Relaxed crystal structures

SrZnBiSb (I4/mmm), relaxed in r2SCAN+rVV10:
{"group": "I4/mmm", "cell": {"a": 4.481, "c": 22.654}, "sites": [["Sr", "4e", 0, 0, 0.1202], ["Zn", "4d", 0, 0.5, 0.25], ["Bi", "4c", 0, 0.5, 0], ["Sb", "4e", 0, 0, 0.3216]]}

Sr2AuBi (I4/mmm), relaxed in r2SCAN+rVV10:
{"group": "I4/mmm", "cell": {"a": 5.593, "c": 15.967}, "sites": [["Sr", "4c", 0, 0.5, 0], ["Sr", "4d", 0, 0.5, 0.25], ["Au", "4e", 0, 0, 0.1129], ["Bi", "4e", 0, 0, 0.3683]]}

Sr2PtBi (I4/mmm), relaxed in r2SCAN+rVV10:
{"group": "I4/mmm", "cell": {"a": 5.813, "c": 13.828}, "sites": [["Sr", "4c", 0, 0.5, 0], ["Sr", "4d", 0, 0.5, 0.25], ["Pt", "4e", 0, 0, 0.0989], ["Bi", "4e", 0, 0, 0.3574]]}

Sr2HgPb (I4/mmm), relaxed in r2SCAN+rVV10:
{"group": "I4/mmm", "cell": {"a": 5.68, "c": 16.03}, "sites": [["Sr", "4c", 0, 0.5, 0], ["Sr", "4d", 0, 0.5, 0.25], ["Hg", "4e", 0, 0, 0.1286], ["Pb", "4e", 0, 0, 0.3707]]}

SrCdBiSb (I4/mmm), relaxed in r2SCAN+rVV10:
{"group": "I4/mmm", "cell": {"a": 4.56, "c": 23.29}, "sites": [["Sr", "4e", 0, 0, 0.1148], ["Cd", "4d", 0, 0.5, 0.25], ["Bi", "4c", 0, 0.5, 0], ["Sb", "4e", 0, 0, 0.3307]]}

SrHgBiSb (I4/mmm), relaxed in r2SCAN+rVV10:
{"group": "I4/mmm", "cell": {"a": 4.64, "c": 22.139}, "sites": [["Sr", "4e", 0, 0, 0.1232], ["Hg", "4d", 0, 0.5, 0.25], ["Bi", "4c", 0, 0.5, 0], ["Sb", "4e", 0, 0, 0.3359]]}
